Relaxed structures from a DFT study of the coincidence interface of Mo(110) with bcc Ta(110)

They can include metastable forms and reference structures, such as a clean host or a free molecule. Learned potentials proposed many of the starting structures, and made any amorphous part.

A slab (Mo35Ta32), relaxed in r2SCAN with the first 8 atoms held:
67
Lattice="8.1857 0 0 -2.7286 7.7175 0 0 0 29.1057" pbc="T T F"
Ta 4.08 0.029 23.107
Ta 6.808 0.994 23.107
Ta 1.351 1.958 23.107
Ta 4.08 2.923 23.107
Ta 6.808 3.888 23.107
Ta 1.351 4.852 23.107
Ta 4.08 5.817 23.107
Ta -1.378 6.782 23.107
Mo 0.893 1.31 7.477
Mo 3.625 1.303 7.46
Mo 6.345 1.321 7.485
Mo -0.024 3.884 7.46
Mo 2.715 3.888 7.459
Mo 5.455 3.891 7.46
Mo -0.915 6.455 7.485
Mo 1.806 6.472 7.46
Mo 4.538 6.465 7.477
Mo 1.801 2.595 9.544
Mo 3.629 5.18 9.544
Mo 2.727 0.02 9.59
Mo 5.432 0.038 9.59
Mo 8.172 0.029 9.603
Mo 4.508 2.62 9.594
Mo 7.25 2.609 9.59
Mo -1.82 5.166 9.59
Mo 0.923 5.155 9.594
Mo 0.846 1.245 11.814
Mo 3.525 1.334 11.806
Mo 0.037 3.8 11.806
Mo 5.393 3.976 11.806
Mo 1.906 6.442 11.806
Mo 4.584 6.53 11.814
Mo 6.2 1.424 11.889
Mo 2.715 3.888 11.856
Mo -0.769 6.352 11.889
Mo 4.08 0.029 14.114
Mo 6.997 0.86 14.138
Mo 1.451 2.1 14.095
Mo 4.204 2.835 14.104
Mo 6.808 3.888 14.114
Mo 1.227 4.94 14.104
Mo 3.979 5.675 14.095
Mo -1.567 6.916 14.138
Ta 8.172 0.029 16.306
Ta 2.734 0.995 16.285
Ta 5.465 1.944 16.303
Ta -0.018 2.942 16.285
Ta 2.715 3.888 16.293
Ta 5.449 4.834 16.285
Ta -0.034 5.832 16.303
Ta 2.696 6.78 16.285
Ta 4.08 0.029 18.576
Ta 6.794 1.003 18.59
Ta 1.351 1.958 18.585
Ta 4.075 2.926 18.585
Ta 6.808 3.888 18.576
Ta 1.356 4.849 18.585
Ta 4.08 5.817 18.585
Ta -1.364 6.772 18.59
Ta 8.172 0.029 20.9
Ta 2.713 0.993 20.905
Ta 5.44 1.961 20.905
Ta -0.013 2.92 20.905
Ta 2.715 3.888 20.909
Ta 5.443 4.855 20.905
Ta -0.009 5.814 20.905
Ta 2.718 6.782 20.905

A slab (Mo37Ta32), relaxed in r2SCAN with the first 8 atoms held:
69
Lattice="8.1857 0 0 -2.7286 7.7175 0 0 0 29.1057" pbc="T T F"
Ta 4.077 0.023 23.107
Ta 6.805 0.987 23.107
Ta 1.348 1.952 23.107
Ta 4.077 2.917 23.107
Ta 6.805 3.881 23.107
Ta 1.348 4.846 23.107
Ta 4.077 5.811 23.107
Ta -1.38 6.776 23.107
Mo 6.813 1.942 7.029
Mo 1.348 1.952 7.017
Mo 4.069 1.962 7.029
Mo 0.451 4.521 7.029
Mo 3.167 4.525 7.012
Mo 5.897 4.524 7.024
Mo -0.483 7.101 7.029
Mo 2.256 7.098 7.024
Mo 4.986 7.097 7.012
Mo 5.893 0.667 9.142
Mo 4.989 3.237 9.142
Mo -1.378 5.809 9.142
Mo 1.346 5.813 9.142
Mo 4.077 5.811 9.145
Mo 0.436 0.663 9.151
Mo 3.171 0.663 9.162
Mo -0.475 3.241 9.162
Mo 2.26 3.241 9.151
Mo 3.179 4.542 11.345
Mo 4.974 7.08 11.345
Mo 4.106 1.935 11.391
Mo 1.348 1.952 11.351
Mo 6.776 1.969 11.391
Mo 0.412 4.547 11.391
Mo 5.892 4.527 11.421
Mo -0.445 7.075 11.391
Mo 2.261 7.095 11.421
Mo 0.386 0.591 13.363
Mo 2.31 3.313 13.363
Mo 5.919 0.639 13.657
Mo 4.963 3.265 13.657
Mo -1.413 5.824 13.657
Mo 1.381 5.798 13.657
Mo 4.077 5.811 13.697
Mo 3.286 0.582 13.769
Mo -0.59 3.322 13.769
Mo 1.348 1.952 15.19
Ta 2.779 3.975 16.107
Ta 5.484 4.815 16.116
Ta 2.669 6.806 16.116
Ta 5.375 7.646 16.107
Ta 5.441 1.952 16.168
Ta -0.016 5.811 16.168
Ta 2.964 0.809 16.655
Ta -0.268 3.095 16.655
Ta 6.831 0.967 18.544
Ta 4.05 2.937 18.544
Ta 1.376 4.828 18.544
Ta 4.077 5.811 18.492
Ta -1.408 6.793 18.544
Ta 1.348 1.952 18.641
Ta 6.708 3.95 18.706
Ta 1.445 7.671 18.706
Ta 8.173 0.027 20.893
Ta 2.71 0.989 20.926
Ta 5.441 1.952 20.895
Ta -0.014 2.915 20.926
Ta 2.709 3.877 20.893
Ta 5.417 4.863 20.904
Ta -0.016 5.811 20.895
Ta 2.737 6.758 20.904

A slab (Mo36Ta32), relaxed in r2SCAN with the first 8 atoms held:
68
Lattice="8.1857 0 0 -2.7286 7.7175 0 0 0 29.1057" pbc="T T F"
Ta 4.085 0.006 23.107
Ta 6.813 0.97 23.107
Ta 1.356 1.935 23.107
Ta 4.085 2.9 23.107
Ta 6.813 3.864 23.107
Ta 1.356 4.829 23.107
Ta 4.085 5.794 23.107
Ta -1.372 6.759 23.107
Mo 1.356 1.935 7.308
Mo 4.081 1.938 7.306
Mo 6.817 1.932 7.306
Mo 0.451 4.505 7.306
Mo 3.173 4.505 7.304
Mo 5.91 4.503 7.307
Mo -0.467 7.082 7.306
Mo 2.259 7.085 7.307
Mo 4.996 7.083 7.304
Mo 0.445 0.646 9.435
Mo 3.176 0.649 9.44
Mo 5.905 0.65 9.428
Mo -0.463 3.222 9.44
Mo 2.268 3.224 9.435
Mo 4.993 3.22 9.428
Mo -1.371 5.795 9.428
Mo 1.355 5.792 9.428
Mo 4.085 5.794 9.424
Mo 3.172 4.502 11.639
Mo 4.998 7.085 11.639
Mo 1.356 1.935 11.686
Mo 4.094 1.93 11.666
Mo 6.804 1.94 11.666
Mo 0.439 4.515 11.666
Mo 5.881 4.524 11.663
Mo -0.455 7.073 11.666
Mo 2.289 7.064 11.663
Mo 3.327 0.542 13.914
Mo 5.998 0.63 13.891
Mo 0.509 0.737 13.879
Mo 2.204 3.134 13.879
Mo 4.9 3.241 13.891
Mo -0.614 3.329 13.914
Mo 1.406 5.711 13.891
Mo 4.085 5.794 13.913
Mo -1.422 5.876 13.891
Ta 2.572 1.075 16.324
Ta 5.449 1.935 16.304
Ta 0.14 2.795 16.324
Ta 2.831 4.021 16.267
Ta 5.583 4.735 16.27
Ta -0.008 5.794 16.304
Ta 2.587 6.853 16.27
Ta 5.338 7.567 16.267
Ta 4.06 0.024 18.608
Ta 6.792 0.961 18.59
Ta 1.356 1.935 18.588
Ta 4.106 2.909 18.59
Ta -1.347 3.847 18.608
Ta 1.358 4.852 18.59
Ta 4.085 5.794 18.592
Ta -1.374 6.735 18.59
Ta 2.715 0.974 20.903
Ta 5.449 1.935 20.904
Ta -0.003 2.896 20.903
Ta 2.729 3.877 20.903
Ta 5.453 4.826 20.904
Ta -0.008 5.794 20.904
Ta 2.716 6.762 20.904
Ta 5.44 7.711 20.903

A periodic cell (Mo54Ta32), relaxed in r2SCAN with the first 17 atoms held:
86
Lattice="8.1857 0 0 -2.7286 7.7175 0 0 0 22.8308" pbc="T T T"
Mo 5.831 4.562 1.12
Mo 2.341 7.03 1.12
Mo 4.099 1.868 1.197
Mo 6.801 2.005 1.197
Mo 0.379 4.499 1.197
Mo 3.153 4.476 1.164
Mo -0.393 7.092 1.197
Mo 5.019 7.115 1.164
Mo 1.357 1.937 1.341
Ta 3.957 0.098 21.586
Ta 6.732 0.884 21.608
Ta 1.357 1.937 21.594
Ta 4.168 2.99 21.608
Ta -1.243 3.775 21.586
Ta 1.413 4.938 21.608
Ta 4.086 5.796 21.638
Ta -1.427 6.653 21.608
Mo 3.221 0.619 3.403
Mo 5.92 0.647 3.419
Mo 0.448 0.652 3.411
Mo 2.266 3.222 3.411
Mo 4.979 3.227 3.419
Mo -0.507 3.255 3.403
Mo -1.38 5.809 3.419
Mo 1.366 5.782 3.419
Mo 4.086 5.796 3.392
Mo 1.357 1.937 5.623
Mo 4.085 1.939 5.626
Mo 6.814 1.935 5.626
Mo 0.45 4.51 5.626
Mo 3.175 4.508 5.638
Mo 5.9 4.513 5.631
Mo -0.464 7.081 5.626
Mo 2.271 7.079 5.631
Mo 4.996 7.083 5.638
Mo 0.446 0.649 7.866
Mo 3.179 0.648 7.87
Mo 5.904 0.654 7.859
Mo -0.465 3.225 7.87
Mo 2.268 3.225 7.866
Mo 4.996 3.22 7.859
Mo -1.368 5.796 7.859
Mo 1.354 5.795 7.859
Mo 4.086 5.796 7.853
Mo 1.357 1.937 10.103
Mo 4.093 1.931 10.082
Mo 6.806 1.942 10.082
Mo 0.44 4.515 10.082
Mo 3.171 4.503 10.056
Mo 5.879 4.527 10.08
Mo -0.454 7.076 10.082
Mo 2.292 7.064 10.08
Mo 5 7.088 10.056
Mo 3.323 0.547 12.328
Mo 5.994 0.631 12.302
Mo 0.511 0.74 12.293
Mo 2.203 3.133 12.293
Mo 4.905 3.243 12.302
Mo -0.609 3.327 12.328
Mo 1.405 5.717 12.302
Mo 4.086 5.796 12.326
Mo -1.42 5.874 12.302
Ta 2.571 1.078 14.736
Ta 5.45 1.937 14.707
Ta 0.143 2.795 14.736
Ta 2.833 4.024 14.676
Ta 5.584 4.736 14.672
Ta -0.007 5.796 14.707
Ta 2.587 6.855 14.672
Ta 5.338 7.567 14.676
Ta 4.045 0.036 17.026
Ta 6.787 0.946 17.009
Ta 1.357 1.937 17.022
Ta 4.112 2.928 17.009
Ta -1.331 3.838 17.026
Ta 1.373 4.865 17.009
Ta 4.086 5.796 17.003
Ta -1.387 6.727 17.009
Ta 2.702 0.986 19.311
Ta 5.45 1.937 19.298
Ta 0.012 2.888 19.311
Ta 2.744 3.898 19.303
Ta 5.47 4.817 19.295
Ta -0.007 5.796 19.298
Ta 2.702 6.774 19.295
Ta 5.427 7.693 19.303

A periodic cell (Mo53Ta32), relaxed in r2SCAN with the first 17 atoms held:
85
Lattice="8.1857 0 0 -2.7286 7.7175 0 0 0 22.8308" pbc="T T T"
Mo 5.83 4.562 1.12
Mo 2.34 7.03 1.12
Mo 4.099 1.869 1.197
Mo 6.801 2.005 1.197
Mo 0.378 4.499 1.197
Mo 3.152 4.476 1.164
Mo -0.393 7.093 1.197
Mo 5.018 7.115 1.164
Mo 1.357 1.937 1.341
Ta 3.957 0.099 21.586
Ta 6.731 0.884 21.608
Ta 1.357 1.937 21.594
Ta 4.168 2.99 21.608
Ta -1.243 3.776 21.586
Ta 1.413 4.938 21.608
Ta 4.085 5.796 21.638
Ta -1.428 6.653 21.608
Mo 0.47 0.636 3.425
Mo 3.242 0.604 3.41
Mo 5.943 0.63 3.433
Mo -0.484 3.239 3.418
Mo 2.288 3.207 3.425
Mo 5.002 3.21 3.435
Mo -1.357 5.794 3.435
Mo 1.389 5.766 3.433
Mo 4.109 5.779 3.405
Mo 1.401 1.906 5.641
Mo 4.13 1.907 5.652
Mo 6.858 1.906 5.653
Mo 0.491 4.478 5.653
Mo 3.215 4.482 5.663
Mo 5.94 4.484 5.654
Mo -0.419 7.05 5.652
Mo 2.314 7.049 5.652
Mo 5.034 7.055 5.663
Mo 0.506 0.607 7.896
Mo 3.238 0.607 7.902
Mo 5.967 0.613 7.894
Mo -0.403 3.181 7.906
Mo 2.327 3.183 7.896
Mo 5.059 3.18 7.891
Mo 1.414 5.75 7.894
Mo -1.309 5.75 7.891
Mo 4.15 5.75 7.898
Mo 1.445 1.875 10.134
Mo 4.197 1.879 10.108
Mo 3.235 4.454 10.092
Mo -0.37 6.997 10.108
Mo 2.354 7.02 10.113
Mo 5.067 7.045 10.092
Mo 6.901 1.902 10.152
Mo 0.509 4.439 10.152
Mo 5.977 4.458 10.152
Mo 0.641 0.622 12.277
Mo 6.087 0.647 12.344
Mo 2.358 3.05 12.277
Mo 5.032 3.223 12.323
Mo 1.421 5.625 12.344
Mo -1.359 5.761 12.323
Mo 3.392 0.498 12.378
Mo 4.138 5.759 12.365
Ta -0.153 3.005 14.353
Ta 2.417 1.187 14.725
Ta 5.248 1.964 14.713
Ta 2.66 4.066 14.658
Ta 5.457 4.826 14.691
Ta -0.1 5.977 14.713
Ta 2.561 6.873 14.677
Ta 5.241 7.716 14.658
Ta 6.809 3.87 16.922
Ta 3.966 0.092 17.014
Ta 6.712 1.003 16.988
Ta 1.218 2.035 16.952
Ta 4.01 2.985 16.993
Ta 1.294 4.917 16.988
Ta 4.01 5.849 16.996
Ta -1.475 6.804 16.993
Ta 8.118 0.011 19.29
Ta 2.656 1.019 19.303
Ta 5.411 1.96 19.282
Ta -0.028 2.916 19.279
Ta 2.698 3.922 19.29
Ta 5.44 4.838 19.271
Ta -0.042 5.825 19.282
Ta 2.664 6.801 19.3

A periodic cell (Mo53Ta32), relaxed in r2SCAN with the first 17 atoms held:
85
Lattice="8.1857 0 0 -2.7286 7.7175 0 0 0 22.8308" pbc="T T T"
Mo 5.83 4.562 1.12
Mo 2.34 7.03 1.12
Mo 4.098 1.869 1.197
Mo 6.801 2.005 1.197
Mo 0.378 4.499 1.197
Mo 3.152 4.476 1.164
Mo -0.393 7.092 1.197
Mo 5.018 7.115 1.164
Mo 1.357 1.937 1.341
Ta 3.957 0.098 21.586
Ta 6.731 0.884 21.608
Ta 1.357 1.937 21.594
Ta 4.168 2.99 21.608
Ta -1.243 3.775 21.586
Ta 1.413 4.938 21.608
Ta 4.085 5.796 21.638
Ta -1.428 6.653 21.608
Mo 0.413 0.602 3.421
Mo 3.183 0.567 3.418
Mo 5.884 0.593 3.433
Mo -0.544 3.202 3.418
Mo 2.231 3.173 3.429
Mo 4.945 3.174 3.431
Mo 1.327 5.733 3.431
Mo 4.048 5.744 3.405
Mo -1.419 5.758 3.433
Mo 1.295 1.849 5.646
Mo 6.751 1.848 5.647
Mo -0.525 6.993 5.647
Mo 4.022 1.853 5.653
Mo 0.389 4.422 5.653
Mo 3.114 4.423 5.66
Mo 5.835 4.426 5.656
Mo 2.211 6.988 5.656
Mo 4.936 6.998 5.663
Mo 0.356 0.522 7.905
Mo 3.085 0.524 7.893
Mo 5.816 0.526 7.891
Mo -0.552 3.095 7.893
Mo 2.177 3.096 7.894
Mo 4.907 3.095 7.9
Mo -1.46 5.671 7.891
Mo 1.265 5.67 7.9
Mo 4 5.675 7.892
Mo 3.944 1.777 10.095
Mo 6.689 1.777 10.142
Mo 0.344 4.323 10.095
Mo 3.058 4.343 10.111
Mo 5.777 4.374 10.102
Mo -0.572 6.91 10.142
Mo 2.181 6.917 10.102
Mo 4.899 6.946 10.146
Mo 1.23 1.757 10.162
Mo 3.104 0.313 12.322
Mo 5.742 0.494 12.281
Mo -0.757 3.043 12.322
Mo -1.466 5.591 12.281
Mo 3.982 5.65 12.335
Mo 2.044 2.909 12.355
Mo 4.75 3.058 12.37
Mo 1.282 5.51 12.37
Ta 0.119 0.187 14.383
Ta 2.893 1.294 14.724
Ta 5.743 2.062 14.713
Ta 0.239 3.171 14.724
Ta 2.899 4.119 14.676
Ta 5.586 4.947 14.664
Ta 0.013 6.114 14.713
Ta 2.785 6.928 14.664
Ta 6.957 1.057 16.937
Ta -1.34 6.923 16.937
Ta 4.17 0.152 16.993
Ta 1.461 2.084 17.001
Ta 4.206 3.05 17.007
Ta -1.264 3.994 16.993
Ta 1.456 4.995 17.007
Ta 4.173 5.919 16.985
Ta 0.03 0.06 19.275
Ta 2.759 1.06 19.293
Ta 5.508 1.997 19.281
Ta 0.063 2.967 19.293
Ta 2.787 3.96 19.308
Ta 5.508 4.886 19.279
Ta 0.03 5.871 19.281
Ta 2.753 6.834 19.279

A periodic cell (Mo53Ta32), relaxed in r2SCAN with the first 17 atoms held:
85
Lattice="8.1857 0 0 -2.7286 7.7175 0 0 0 22.8308" pbc="T T T"
Mo 5.83 4.562 1.12
Mo 2.34 7.03 1.12
Mo 4.098 1.868 1.197
Mo 6.801 2.005 1.197
Mo 0.378 4.499 1.197
Mo 3.152 4.476 1.164
Mo -0.393 7.092 1.197
Mo 5.018 7.115 1.164
Mo 1.357 1.937 1.341
Ta 3.957 0.098 21.586
Ta 6.731 0.884 21.608
Ta 1.357 1.937 21.594
Ta 4.168 2.99 21.608
Ta -1.243 3.775 21.586
Ta 1.413 4.938 21.608
Ta 4.085 5.796 21.638
Ta -1.428 6.653 21.608
Mo 0.454 0.638 3.421
Mo 3.227 0.605 3.413
Mo 5.927 0.63 3.429
Mo -0.503 3.24 3.418
Mo 2.269 3.206 3.42
Mo 4.985 3.211 3.431
Mo -1.375 5.795 3.431
Mo 1.371 5.767 3.431
Mo 4.091 5.78 3.404
Mo 1.371 1.906 5.641
Mo 4.096 1.91 5.645
Mo 6.822 1.907 5.649
Mo 0.462 4.481 5.643
Mo 3.188 4.481 5.663
Mo 5.91 4.488 5.655
Mo -0.455 7.054 5.65
Mo 2.279 7.054 5.653
Mo 5.004 7.056 5.659
Mo 0.456 0.609 7.899
Mo 3.192 0.605 7.906
Mo 5.924 0.61 7.9
Mo -0.448 3.183 7.884
Mo 2.284 3.188 7.887
Mo 5.013 3.181 7.89
Mo -1.353 5.759 7.882
Mo 1.37 5.757 7.885
Mo 4.101 5.762 7.877
Mo 1.359 1.875 10.125
Mo 4.09 1.865 10.1
Mo 6.827 1.908 10.139
Mo 0.457 4.485 10.08
Mo 3.194 4.458 10.086
Mo 5.895 4.459 10.091
Mo 2.325 7.018 10.11
Mo 5.045 7.02 10.114
Mo -0.454 6.997 10.158
Mo 3.335 0.444 12.332
Mo 0.592 0.705 12.335
Mo 2.138 3.108 12.281
Mo -0.848 3.617 12.325
Mo 1.43 5.649 12.321
Mo 6.064 0.615 12.352
Mo 4.796 3.143 12.35
Mo 4.198 5.749 12.364
Ta -0.119 5.961 14.546
Ta 0.1 2.916 14.628
Ta 5.517 4.819 14.646
Ta 2.575 1.179 14.706
Ta 5.449 1.983 14.735
Ta 2.797 4.063 14.674
Ta 2.559 6.875 14.655
Ta 5.311 7.666 14.705
Ta 4.019 0.073 17.006
Ta 6.77 0.997 16.998
Ta 1.325 1.993 16.989
Ta 4.08 2.971 17.011
Ta -1.357 3.895 16.968
Ta 1.329 4.921 16.965
Ta 4.056 5.838 16.981
Ta -1.39 6.782 16.959
Ta 8.147 0.002 19.29
Ta 2.691 1.01 19.297
Ta 5.441 1.96 19.296
Ta 0.003 2.916 19.293
Ta 2.724 3.923 19.293
Ta 5.458 4.839 19.279
Ta -0.024 5.815 19.271
Ta 2.684 6.792 19.287

A periodic cell (Mo55Ta32), relaxed in r2SCAN with the first 17 atoms held:
87
Lattice="8.1857 0 0 -2.7286 7.7175 0 0 0 22.8308" pbc="T T T"
Mo 5.832 4.56 1.12
Mo 2.342 7.028 1.12
Mo 4.1 1.867 1.197
Mo 6.803 2.004 1.197
Mo 0.38 4.498 1.197
Mo 3.154 4.475 1.164
Mo -0.391 7.091 1.197
Mo 5.02 7.114 1.164
Mo 1.359 1.935 1.341
Ta 3.959 0.097 21.586
Ta 6.733 0.882 21.608
Ta 1.359 1.935 21.594
Ta 4.17 2.989 21.608
Ta -1.241 3.774 21.586
Ta 1.415 4.937 21.608
Ta 4.087 5.794 21.638
Ta -1.426 6.652 21.608
Mo 3.24 0.641 3.395
Mo 0.466 0.672 3.404
Mo 5.937 0.669 3.41
Mo 2.284 3.243 3.403
Mo -0.488 3.277 3.395
Mo 4.998 3.252 3.408
Mo -1.361 5.83 3.41
Mo 1.387 5.805 3.408
Mo 4.105 5.819 3.384
Mo 1.387 1.975 5.602
Mo 4.115 1.977 5.606
Mo 6.844 1.974 5.606
Mo 0.48 4.548 5.606
Mo 3.205 4.546 5.617
Mo 5.929 4.552 5.609
Mo -0.433 7.12 5.606
Mo 2.302 7.116 5.609
Mo 5.025 7.12 5.615
Mo 0.489 0.705 7.836
Mo 3.22 0.707 7.833
Mo 5.945 0.709 7.834
Mo -0.42 3.28 7.833
Mo 2.311 3.282 7.833
Mo 5.04 3.279 7.834
Mo -1.327 5.851 7.834
Mo 1.399 5.854 7.834
Mo 4.128 5.852 7.836
Mo 3.232 4.585 10.046
Mo 5.957 4.583 10.047
Mo 2.322 7.154 10.047
Mo 5.05 7.155 10.043
Mo 1.411 2.01 10.057
Mo 4.143 2.011 10.052
Mo 6.869 2.008 10.05
Mo 0.502 4.586 10.052
Mo -0.409 7.154 10.05
Mo 0.518 0.746 12.246
Mo 3.271 0.727 12.253
Mo 5.995 0.734 12.255
Mo -0.418 3.335 12.253
Mo 2.331 3.31 12.253
Mo 5.06 3.316 12.255
Mo -1.319 5.906 12.255
Mo 1.427 5.885 12.255
Mo 4.155 5.89 12.253
Mo 1.488 2.118 14.42
Ta 4.211 1.963 14.544
Ta 6.977 2.097 14.535
Ta 0.434 4.634 14.544
Ta -0.362 7.287 14.535
Ta 3.208 4.55 14.561
Ta 5.897 4.658 14.61
Ta 2.412 7.122 14.61
Ta 5.11 7.24 14.618
Ta 6.64 0.861 17.036
Ta 1.243 1.772 17.001
Ta 4.082 5.787 16.998
Ta -1.414 6.556 17.036
Ta 3.905 0.054 17.066
Ta 4.065 2.988 17.075
Ta -1.264 3.709 17.066
Ta 1.449 4.838 17.075
Ta 2.669 0.954 19.318
Ta 5.418 1.912 19.322
Ta -0.003 2.844 19.318
Ta 2.72 3.86 19.326
Ta 5.465 4.789 19.319
Ta -0.017 5.754 19.322
Ta 2.68 6.758 19.319
Ta 5.408 7.661 19.325

A periodic cell (Mo55Ta32), relaxed in r2SCAN with the first 17 atoms held:
87
Lattice="8.1857 0 0 -2.7286 7.7175 0 0 0 22.8308" pbc="T T T"
Mo 5.83 4.562 1.12
Mo 2.34 7.03 1.12
Mo 4.098 1.868 1.197
Mo 6.801 2.005 1.197
Mo 0.378 4.499 1.197
Mo 3.152 4.476 1.164
Mo -0.393 7.092 1.197
Mo 5.018 7.115 1.164
Mo 1.357 1.937 1.341
Ta 3.957 0.098 21.586
Ta 6.731 0.884 21.608
Ta 1.357 1.937 21.594
Ta 4.168 2.99 21.608
Ta -1.243 3.775 21.586
Ta 1.413 4.938 21.608
Ta 4.085 5.796 21.638
Ta -1.428 6.653 21.608
Mo 0.447 0.647 3.403
Mo 3.22 0.614 3.393
Mo 5.919 0.641 3.408
Mo -0.506 3.248 3.394
Mo 2.265 3.218 3.403
Mo 4.979 3.223 3.408
Mo -1.383 5.803 3.408
Mo 1.366 5.779 3.408
Mo 4.083 5.792 3.382
Mo 1.357 1.928 5.602
Mo 4.084 1.93 5.604
Mo 6.813 1.927 5.604
Mo 0.448 4.501 5.604
Mo 3.175 4.5 5.614
Mo 5.898 4.505 5.604
Mo -0.464 7.073 5.604
Mo 2.27 7.07 5.606
Mo 4.995 7.074 5.614
Mo 0.445 0.637 7.831
Mo 3.176 0.638 7.832
Mo 5.903 0.638 7.832
Mo -0.464 3.211 7.83
Mo 2.267 3.213 7.832
Mo 4.995 3.209 7.832
Mo -1.37 5.783 7.832
Mo 1.356 5.784 7.832
Mo 4.085 5.783 7.83
Mo 4.086 1.92 10.045
Mo 6.809 1.922 10.047
Mo 0.445 4.497 10.046
Mo 3.175 4.49 10.043
Mo 5.9 4.497 10.044
Mo -0.461 7.065 10.045
Mo 2.271 7.063 10.044
Mo 4.997 7.066 10.043
Mo 1.354 1.922 10.051
Mo 0.443 0.627 12.245
Mo -0.494 3.226 12.249
Mo 2.268 3.208 12.243
Mo 4.983 3.217 12.249
Mo -1.387 5.781 12.247
Mo 4.088 5.774 12.249
Mo 3.203 0.612 12.253
Mo 5.924 0.623 12.252
Mo 1.372 5.758 12.252
Ta 1.346 1.909 14.434
Ta 4.094 1.835 14.524
Ta 6.779 2.017 14.526
Ta 0.349 4.471 14.522
Ta -0.375 7.064 14.527
Ta 3.179 4.422 14.598
Mo 5.832 4.538 14.602
Ta 2.363 6.993 14.612
Ta 5.06 7.078 14.593
Ta 6.739 0.864 17.04
Ta -1.236 3.775 17.031
Ta 1.424 4.953 17.035
Ta 4.096 5.785 17.009
Ta 3.928 0.124 17.055
Ta 1.354 1.963 17.11
Ta 4.172 2.999 17.056
Ta -1.444 6.665 17.063
Ta 2.695 0.994 19.338
Ta 5.449 1.939 19.315
Ta 0.01 2.892 19.324
Ta 2.739 3.9 19.33
Ta 5.479 4.812 19.312
Ta -0.008 5.802 19.316
Ta 2.692 6.783 19.316
Ta 5.427 7.702 19.329

A periodic cell (Mo55Ta32), relaxed in r2SCAN with the first 17 atoms held:
87
Lattice="8.1857 0 0 -2.7286 7.7175 0 -0.6268 1.2572 22.9193" pbc="T T T"
Mo 5.8 4.623 1.124
Mo 2.31 7.091 1.124
Mo 4.066 1.934 1.201
Mo 6.768 2.071 1.201
Mo 3.12 4.54 1.168
Mo 0.346 4.565 1.201
Mo -0.426 7.158 1.201
Mo 4.986 7.179 1.168
Mo 1.32 2.011 1.346
Ta 3.364 1.287 21.67
Ta 6.138 2.074 21.692
Ta 0.764 3.126 21.678
Ta 3.575 4.18 21.692
Ta -1.836 4.964 21.67
Ta 0.819 6.128 21.692
Ta 3.491 6.987 21.722
Ta -2.021 7.843 21.692
Mo 0.417 0.719 3.419
Mo 3.186 0.689 3.407
Mo 5.89 0.716 3.418
Mo -0.535 3.322 3.412
Mo 2.237 3.29 3.416
Mo 4.954 3.298 3.429
Mo -1.41 5.876 3.422
Mo 1.335 5.852 3.42
Mo 4.059 5.863 3.399
Mo 1.329 2.006 5.625
Mo 4.056 2.009 5.627
Mo 6.785 2.004 5.63
Mo 0.42 4.58 5.628
Mo 3.145 4.58 5.638
Mo 5.869 4.581 5.633
Mo 2.24 7.148 5.631
Mo -0.493 7.151 5.623
Mo 4.965 7.152 5.638
Mo 0.416 0.721 7.865
Mo 3.147 0.72 7.867
Mo 5.874 0.72 7.863
Mo -0.493 3.294 7.862
Mo 2.236 3.293 7.864
Mo 4.966 3.292 7.861
Mo -1.4 5.866 7.866
Mo 1.327 5.866 7.863
Mo 4.057 5.865 7.862
Mo 1.327 2.007 10.086
Mo 4.052 2.002 10.085
Mo 6.783 2.006 10.091
Mo 0.415 4.58 10.087
Mo 3.145 4.577 10.091
Mo 5.875 4.583 10.09
Mo -0.49 7.154 10.075
Mo 2.237 7.151 10.085
Mo 4.969 7.151 10.088
Mo 0.435 0.701 12.294
Mo 3.145 0.721 12.294
Mo 5.879 0.714 12.298
Mo -0.482 3.284 12.291
Mo 2.228 3.298 12.299
Mo 4.97 3.303 12.309
Mo -1.402 5.861 12.292
Mo 1.302 5.877 12.296
Mo 4.042 5.874 12.293
Mo 5.796 4.476 14.542
Ta 6.904 1.943 14.589
Ta 1.425 1.997 14.649
Ta 4.125 2.102 14.577
Ta 0.285 4.561 14.613
Ta 3.043 4.671 14.592
Ta 4.994 7.023 14.6
Ta 2.198 7.241 14.643
Ta -0.5 7.135 14.689
Ta -1.853 5.186 17.042
Ta 3.396 1.096 17.088
Ta 6.063 2.185 17.141
Ta 0.707 3.165 17.139
Ta 3.579 3.974 17.146
Ta 0.905 5.983 17.081
Ta 3.552 6.938 17.124
Ta -2.059 8.05 17.08
Ta 7.545 1.193 19.397
Ta 2.087 2.156 19.404
Ta 4.855 3.119 19.378
Ta -0.579 4.095 19.378
Ta 2.164 5.057 19.404
Ta 4.889 6.025 19.377
Ta -0.596 6.982 19.385
Ta 2.109 7.928 19.391
